Relaxed point defects in MgSiAsP (I212121)

Each is one defect in a periodic cell, named by the atoms that it adds and removes. Nearby atoms may have rearranged, and its site needn't be the most stable one. Unless it was free, the lattice is the bulk crystal's, which may come from another functional.

One interstitial F atom (As12FMg12P12Si12, charge -1), loosely relaxed in r2SCAN:
49
Lattice="-2.8903 -8.7807 -5.218 2.8903 -8.7807 5.218 -11.5612 0 0" pbc="T T T"
Mg -8.655 -7.285 -4.025
Mg -2.813 -7.345 -4.044
Si -11.507 -10.28 -3.939
Si -5.76 -10.182 -3.944
As -4.511 -5.909 -2.787
As -10.22 -11.782 -2.671
As -4.543 -11.696 -2.598
As -12.768 -8.798 -2.61
As -7.024 -8.743 -2.6
As -10.282 -5.855 -2.586
Si -11.524 -13.162 -1.284
Mg -8.649 -10.265 -1.259
Si -5.755 -7.265 -1.275
Si -5.796 -13.134 -1.204
Mg -2.892 -10.217 -1.222
Si -11.524 -7.343 -1.233
Mg -8.63 -4.384 -1.205
Mg -3.043 -4.502 -1.137
P -10.096 -14.332 0.018
P -4.315 -14.299 0.009
P -1.406 -11.937 -0.038
P -10.091 -8.562 0.014
P -4.318 -8.477 0.008
P -7.237 -6.129 0.02
P -1.382 -6.127 -0.001
F -4.285 -5.446 0.024
P -10.095 -2.662 0.014
P -4.313 -2.525 0.004
P -7.231 -0.256 0.02
P -1.398 -0.258 0.005
P -7.224 -11.933 0.065
Mg -5.569 -4.508 1.149
Si -2.837 -13.138 1.229
Mg -5.734 -10.217 1.248
Mg 0.005 -4.386 1.235
Si -8.666 -13.155 1.312
Mg 0.014 -10.258 1.282
Si -8.656 -7.342 1.258
Si -2.889 -7.248 1.283
As -4.086 -11.694 2.624
As -7.415 -8.797 2.637
As -1.617 -8.731 2.612
As -9.907 -5.861 2.611
As -9.969 -11.771 2.694
As -4.121 -5.909 2.821
Si -8.679 -10.277 3.964
Si -2.869 -10.175 3.963
Mg 0.021 -7.292 4.046
Mg -5.82 -7.343 4.077

One interstitial F atom (As12FMg12P12Si12, charge +1), relaxed in r2SCAN:
49
Lattice="-2.8903 -8.7807 -5.218 2.8903 -8.7807 5.218 -11.5612 0 0" pbc="T T T"
Si -5.884 -10.306 -4.011
Si -11.564 -10.246 -4.034
Mg -2.926 -7.326 -4.02
Mg -8.656 -7.407 -3.942
As -4.662 -11.977 -2.765
As -10.322 -11.715 -2.658
As -12.839 -8.816 -2.694
As -10.305 -5.885 -2.669
As -7.007 -8.863 -2.559
As -4.515 -5.866 -2.596
Si -11.52 -7.395 -1.372
Si -11.604 -13.138 -1.291
Si -5.795 -7.308 -1.274
Mg -8.688 -4.379 -1.323
Mg -8.698 -10.291 -1.227
Mg -2.902 -10.215 -1.232
Mg -2.955 -4.396 -1.166
Si -5.76 -13.146 -0.932
P -1.338 -6.144 -0.159
P -7.333 -6.16 -0.12
P -10.117 -2.66 -0.075
P -7.27 -0.189 -0.078
P -10.193 -14.314 0.026
P -1.516 -11.963 -0.043
P -10.143 -8.567 -0.033
P -4.324 -8.438 0.041
P -4.498 -2.689 0.016
P -1.483 -0.34 0.044
P -4.295 -14.405 0.131
P -7.268 -11.936 0.129
Mg 0.133 -4.482 1.097
Mg -0.041 -10.263 1.194
Si -8.708 -7.356 1.222
Si -2.683 -7.292 1.18
Si -8.738 -13.196 1.314
Si -2.862 -13.148 1.321
Mg -5.79 -10.156 1.291
Mg -5.916 -4.641 1.341
As -3.428 -5.164 2.192
F -5.638 -6.22 2.474
As -10.02 -11.745 2.628
As -4.148 -11.668 2.585
As -7.519 -8.815 2.628
As -1.597 -8.751 2.641
As -9.929 -5.884 2.611
Si -8.754 -10.288 3.937
Si -2.929 -10.199 3.934
Mg -5.972 -7.282 3.982
Mg 0.036 -7.326 4.042

One interstitial F atom (As12FMg12P12Si12, atomic moments summing to 0.5 μB), loosely relaxed in r2SCAN:
49
Lattice="-2.8903 -8.7807 -5.218 2.8903 -8.7807 5.218 -11.5612 0 0" pbc="T T T"
Si -11.534 -10.227 -3.981
Mg -8.67 -7.297 -3.962
Mg -2.905 -7.304 -3.969
Si -5.767 -10.233 -3.95
As -10.299 -11.704 -2.624
As -12.817 -8.802 -2.619
As -7.024 -8.758 -2.593
As -10.34 -5.846 -2.594
As -4.458 -5.796 -2.51
As -4.557 -11.596 -2.424
Si -11.589 -13.183 -1.311
Si -11.55 -7.372 -1.274
Si -5.755 -13.203 -1.232
Mg -8.632 -10.278 -1.228
Si -5.758 -7.307 -1.249
Mg -8.683 -4.404 -1.211
Mg -2.84 -10.208 -1.129
Mg -2.724 -4.285 -1.122
P -10.146 -14.388 -0.043
P -4.302 -14.387 0.037
P -7.225 -12.022 -0.002
P -1.443 -12.005 -0.002
P -10.075 -8.537 -0.047
P -4.374 -8.535 0.041
P -1.444 -6.264 -0.003
P -7.225 -6.114 -0.004
F -1.451 -3.362 0.003
P -10.077 -2.618 -0.02
P -4.373 -2.616 0.013
P -7.225 -0.214 -0.003
P -1.444 -0.245 -0.004
Mg -0.045 -10.21 1.127
Mg -0.166 -4.284 1.117
Si -8.695 -13.204 1.227
Mg -5.818 -10.276 1.221
Si -8.692 -7.307 1.242
Mg -5.767 -4.403 1.203
Si -2.858 -13.184 1.307
Si -2.898 -7.372 1.268
As -9.892 -11.6 2.423
As -9.99 -5.794 2.504
As -4.151 -11.704 2.615
As -7.425 -8.757 2.588
As -1.632 -8.802 2.613
As -4.108 -5.844 2.587
Si -8.681 -10.231 3.943
Si -2.917 -10.227 3.974
Mg -5.777 -7.297 3.955
Mg 0.018 -7.303 3.962
